Relaxed surfaces of GeTe3Sc4 (Pm-3m)

Miller indices refer to the conventional cell with roughly a = 5.8 Å. A slab's termination, or an adsorbate's site, needn't be the most stable one. Unless it was free, the lattice is the bulk crystal's, which may come from another functional.

A (100) slab (3 Ge, 12 Sc and 9 Te atoms), relaxed in r2SCAN+rVV10 with the first 8 atoms held:
24
Lattice="5.7716 0 0 0 5.7716 0 0 0 29.329" pbc="T T F"
Sc 0 0 13.222
Te 2.886 0 13.222
Te 0 2.886 13.222
Sc 2.886 2.886 13.222
Ge 0 0 16.107
Sc 2.886 0 16.107
Sc 0 2.886 16.107
Te 2.886 2.886 16.107
Te 2.886 0 7.172
Te 0 2.886 7.172
Sc 2.886 2.886 7.678
Sc 0 0 7.876
Sc 2.886 0 10.226
Sc 0 2.886 10.226
Te 2.886 2.886 10.42
Ge 0 0 10.452
Sc 0 0 18.957
Te 2.886 0 18.963
Te 0 2.886 18.963
Sc 2.886 2.886 19.16
Ge 0 0 21.799
Sc 2.886 0 21.766
Sc 0 2.886 21.766
Te 2.886 2.886 22.175

A (310) slab (6 Ge, 24 Sc and 18 Te atoms), relaxed in r2SCAN+rVV10 with the first 20 atoms held:
48
Lattice="5.7716 0 0 0 18.2514 0 0 0 27.6759" pbc="T T F"
Sc 0 4.563 12.013
Te 2.886 4.563 12.013
Sc 0 13.689 12.013
Te 2.886 13.689 12.013
Ge 0 1.825 12.925
Sc 2.886 1.825 12.925
Te 0 10.951 12.925
Sc 2.886 10.951 12.925
Sc 0 8.213 13.838
Te 2.886 8.213 13.838
Sc 0 17.339 13.838
Te 2.886 17.339 13.838
Te 0 5.475 14.751
Sc 2.886 5.475 14.751
Ge 0 14.601 14.751
Sc 2.886 14.601 14.751
Sc 0 2.738 15.663
Te 2.886 2.738 15.663
Sc 0 11.863 15.663
Te 2.886 11.863 15.663
Ge 0 17.998 7.666
Sc 2.886 17.955 7.755
Te 2.886 15.232 8.218
Sc 0 15.375 8.536
Ge 0 12.673 9.366
Sc 2.886 12.671 9.418
Te 2.886 9.885 9.996
Te 2.886 1.084 10.15
Sc 0 0.739 10.199
Sc 0 10.007 10.301
Ge 0 7.25 11.13
Sc 2.886 16.46 11.086
Sc 2.886 7.293 11.202
Te 0 16.381 11.168
Ge 0 9.248 16.378
Sc 2.886 18.218 16.42
Sc 2.886 9.088 16.731
Te 0 0.098 16.895
Sc 0 15.418 17.163
Te 2.886 6.141 17.527
Sc 0 6.879 17.459
Te 2.886 15.654 17.745
Sc 2.886 12.84 18.193
Te 0 12.888 18.63
Sc 0 9.904 18.903
Te 2.886 10.374 19.584
Sc 2.886 7.639 19.811
Te 0 7.339 20.397

A (310) slab (9 Ge, 36 Sc and 27 Te atoms), relaxed in r2SCAN+rVV10 with the first 20 atoms held:
72
Lattice="5.7716 0 0 0 18.2514 0 0 0 33.1514" pbc="T T F"
Te 0 5.475 14.751
Sc 2.886 5.475 14.751
Ge 0 14.601 14.751
Sc 2.886 14.601 14.751
Sc 0 2.738 15.663
Te 2.886 2.738 15.663
Sc 0 11.863 15.663
Te 2.886 11.863 15.663
Te 0 0 16.576
Sc 2.886 0 16.576
Ge 0 9.126 16.576
Sc 2.886 9.126 16.576
Sc 0 6.388 17.488
Te 2.886 6.388 17.488
Sc 0 15.514 17.488
Te 2.886 15.514 17.488
Ge 0 3.65 18.401
Sc 2.886 3.65 18.401
Te 0 12.776 18.401
Sc 2.886 12.776 18.401
Ge 0 17.956 7.647
Sc 2.886 17.892 7.724
Te 2.886 15.149 8.116
Sc 0 15.337 8.544
Ge 0 12.668 9.415
Sc 2.886 12.662 9.468
Te 2.886 9.86 9.912
Te 2.886 1.021 10.128
Sc 0 0.697 10.174
Sc 0 10.022 10.321
Sc 2.886 16.359 10.907
Ge 0 7.317 11.188
Sc 2.886 7.346 11.233
Te 0 16.341 11.186
Te 2.886 4.565 11.846
Sc 0 4.699 12.074
Sc 0 13.639 12.076
Te 2.886 13.694 12.063
Sc 2.886 10.907 12.772
Ge 0 1.867 12.858
Sc 2.886 1.872 12.869
Te 0 10.921 12.976
Te 2.886 17.344 13.765
Sc 0 8.211 13.896
Te 2.886 8.237 13.881
Sc 0 17.358 13.852
Te 2.886 0.892 19.221
Sc 0 10.007 19.248
Sc 0 0.954 19.413
Te 2.886 10.046 19.383
Ge 0 16.46 20.081
Sc 2.886 7.284 20.238
Sc 2.886 16.492 20.346
Te 0 7.279 20.404
Sc 0 4.385 20.829
Te 2.886 13.68 21.044
Sc 0 13.891 21.202
Te 2.886 4.575 21.311
Sc 2.886 1.758 21.818
Ge 0 11.169 21.824
Te 0 1.912 22.346
Sc 2.886 11.018 22.277
Sc 0 17.246 22.542
Te 2.886 8.073 23.011
Sc 0 8.855 23.011
Te 2.886 17.532 23.245
Sc 2.886 14.711 23.583
Te 0 14.804 24.12
Sc 0 11.838 24.364
Te 2.886 12.306 25.075
Sc 2.886 9.569 25.318
Te 0 9.298 25.926

A (110) slab (3 Ge, 12 Sc and 9 Te atoms), relaxed in r2SCAN+rVV10 with the first 12 atoms held:
24
Lattice="5.7716 0 0 0 8.1623 0 0 0 27.1434" pbc="T T F"
Sc 0 2.041 11.531
Te 2.886 2.041 11.531
Sc 0 6.122 11.531
Te 2.886 6.122 11.531
Ge 0 0 13.572
Sc 2.886 0 13.572
Te 0 4.081 13.572
Sc 2.886 4.081 13.572
Sc 0 2.041 15.612
Te 2.886 2.041 15.612
Sc 0 6.122 15.612
Te 2.886 6.122 15.612
Te 2.886 6.007 7.275
Sc 0 5.88 7.942
Te 0 0.164 9.304
Sc 2.886 7.978 9.494
Ge 0 4.002 9.633
Sc 2.886 4.161 9.566
Ge 0 4.002 17.51
Sc 2.886 4.161 17.577
Sc 2.886 7.978 17.65
Te 0 0.164 17.839
Sc 0 5.88 19.201
Te 2.886 6.007 19.869

A (320) slab (7 Ge, 28 Sc and 21 Te atoms), relaxed in r2SCAN+rVV10 with the first 24 atoms held:
56
Lattice="5.7716 0 0 0 20.8097 0 0 0 28.5064" pbc="T T F"
Te 0 2.401 12.252
Sc 2.886 2.401 12.252
Sc 0 12.806 12.252
Te 2.886 12.806 12.252
Ge 0 6.403 13.053
Sc 2.886 6.403 13.053
Sc 0 16.808 13.053
Te 2.886 16.808 13.053
Sc 0 0 13.853
Te 2.886 0 13.853
Te 0 10.405 13.853
Sc 2.886 10.405 13.853
Sc 0 4.002 14.653
Te 2.886 4.002 14.653
Ge 0 14.407 14.653
Sc 2.886 14.407 14.653
Sc 0 8.004 15.454
Te 2.886 8.004 15.454
Te 0 18.409 15.454
Sc 2.886 18.409 15.454
Ge 0 1.601 16.254
Sc 2.886 1.601 16.254
Sc 0 12.006 16.254
Te 2.886 12.006 16.254
Te 0 19.947 7.279
Sc 2.886 19.81 7.895
Te 0 7.26 8.819
Te 2.886 17.241 8.819
Sc 2.886 7.149 9.398
Sc 0 17.831 9.386
Te 2.886 0.967 9.79
Sc 0 0.309 10.004
Te 0 15.025 10.392
Te 2.886 4.669 10.53
Sc 2.886 15.259 10.809
Sc 0 5.093 10.855
Sc 2.886 19.141 11.289
Te 2.886 9.029 11.359
Sc 0 8.492 11.547
Ge 0 19.132 11.659
Te 0 5.632 16.981
Sc 0 16.104 17.005
Sc 2.886 5.661 17.107
Te 2.886 15.845 17.118
Sc 2.886 9.604 17.719
Ge 0 9.67 17.766
Sc 0 19.943 17.773
Te 2.886 20.121 17.954
Sc 0 3.363 18.595
Te 2.886 3.095 18.707
Sc 2.886 17.659 19.187
Sc 0 7.264 19.279
Ge 0 17.649 19.263
Te 2.886 7.507 19.601
Sc 2.886 4.983 20.719
Ge 0 4.956 20.8

A (320) slab (11 Ge, 44 Sc and 33 Te atoms), relaxed in r2SCAN+rVV10 with the first 24 atoms held:
88
Lattice="5.7716 0 0 0 20.8097 0 0 0 34.9094" pbc="T T F"
Sc 0 8.004 15.454
Te 2.886 8.004 15.454
Te 0 18.409 15.454
Sc 2.886 18.409 15.454
Ge 0 1.601 16.254
Sc 2.886 1.601 16.254
Sc 0 12.006 16.254
Te 2.886 12.006 16.254
Te 0 5.603 17.054
Sc 2.886 5.603 17.054
Sc 0 16.007 17.054
Te 2.886 16.007 17.054
Ge 0 9.604 17.855
Sc 2.886 9.604 17.855
Sc 0 20.009 17.855
Te 2.886 20.009 17.855
Sc 0 3.201 18.655
Te 2.886 3.201 18.655
Te 0 13.606 18.655
Sc 2.886 13.606 18.655
Sc 0 7.203 19.456
Te 2.886 7.203 19.456
Ge 0 17.608 19.456
Sc 2.886 17.608 19.456
Te 0 19.854 7.258
Sc 2.886 19.742 7.903
Te 0 7.235 8.827
Te 2.886 17.166 8.831
Sc 2.886 7.117 9.449
Sc 0 17.791 9.42
Te 2.886 0.92 9.786
Sc 0 0.208 9.977
Te 0 15.01 10.429
Te 2.886 4.609 10.495
Sc 0 5.145 10.947
Sc 2.886 15.272 10.913
Sc 2.886 19.089 11.239
Te 2.886 9.026 11.386
Sc 0 8.32 11.592
Ge 0 19.087 11.708
Te 0 2.381 12.059
Te 2.886 12.716 12.121
Sc 2.886 2.397 12.282
Sc 0 13.117 12.601
Sc 2.886 6.428 12.91
Sc 0 16.655 13.023
Te 2.886 16.869 13.131
Ge 0 6.32 13.28
Te 0 10.416 13.712
Te 2.886 20.771 13.797
Sc 0 0.053 13.911
Sc 2.886 10.404 13.881
Te 2.886 4.024 14.641
Sc 2.886 14.389 14.601
Sc 0 3.885 14.657
Ge 0 14.445 14.801
Te 0 0.801 20.206
Sc 0 11.229 20.253
Te 2.886 11.192 20.28
Sc 2.886 0.855 20.361
Sc 0 15.198 21.033
Ge 0 4.784 21.095
Sc 2.886 4.771 21.085
Te 2.886 15.242 21.1
Te 0 8.831 21.785
Sc 0 19.214 21.78
Te 2.886 19.172 21.812
Sc 2.886 8.787 21.951
Sc 0 2.271 22.579
Ge 0 12.824 22.697
Sc 2.886 12.836 22.676
Te 2.886 2.505 22.84
Sc 0 6.528 23.387
Te 0 16.855 23.361
Te 2.886 6.248 23.523
Sc 2.886 16.881 23.606
Ge 0 0.003 24.133
Sc 2.886 20.789 24.077
Sc 0 10.335 24.15
Te 2.886 10.55 24.383
Sc 0 14.609 25.016
Te 2.886 14.311 25.136
Sc 2.886 8.074 25.576
Ge 0 8.055 25.651
Sc 0 18.468 25.68
Te 2.886 18.754 26.028
Sc 2.886 16.22 27.133
Ge 0 16.186 27.225

A (210) slab (4 Ge, 16 Sc and 12 Te atoms), relaxed in r2SCAN+rVV10 with the first 16 atoms held:
32
Lattice="5.7716 0 0 0 12.9057 0 0 0 26.5151" pbc="T T F"
Sc 0 5.162 11.322
Te 2.886 5.162 11.322
Te 0 11.615 11.322
Sc 2.886 11.615 11.322
Ge 0 2.581 12.612
Sc 2.886 2.581 12.612
Sc 0 9.034 12.612
Te 2.886 9.034 12.612
Sc 0 0 13.903
Te 2.886 0 13.903
Te 0 6.453 13.903
Sc 2.886 6.453 13.903
Sc 0 3.872 15.193
Te 2.886 3.872 15.193
Ge 0 10.325 15.193
Sc 2.886 10.325 15.193
Ge 0 12.737 7.667
Sc 2.886 12.706 7.753
Te 2.886 10.07 8.585
Sc 0 10.249 8.876
Sc 0 1.169 10.043
Te 2.886 1.441 9.978
Ge 0 7.677 10.104
Sc 2.886 7.727 10.16
Sc 2.886 1.25 16.323
Sc 0 8.088 16.44
Te 2.886 7.526 16.551
Te 0 1.432 16.78
Sc 0 11.438 17.511
Te 2.886 11.881 18.003
Sc 2.886 9.23 18.682
Te 0 9.032 19.272
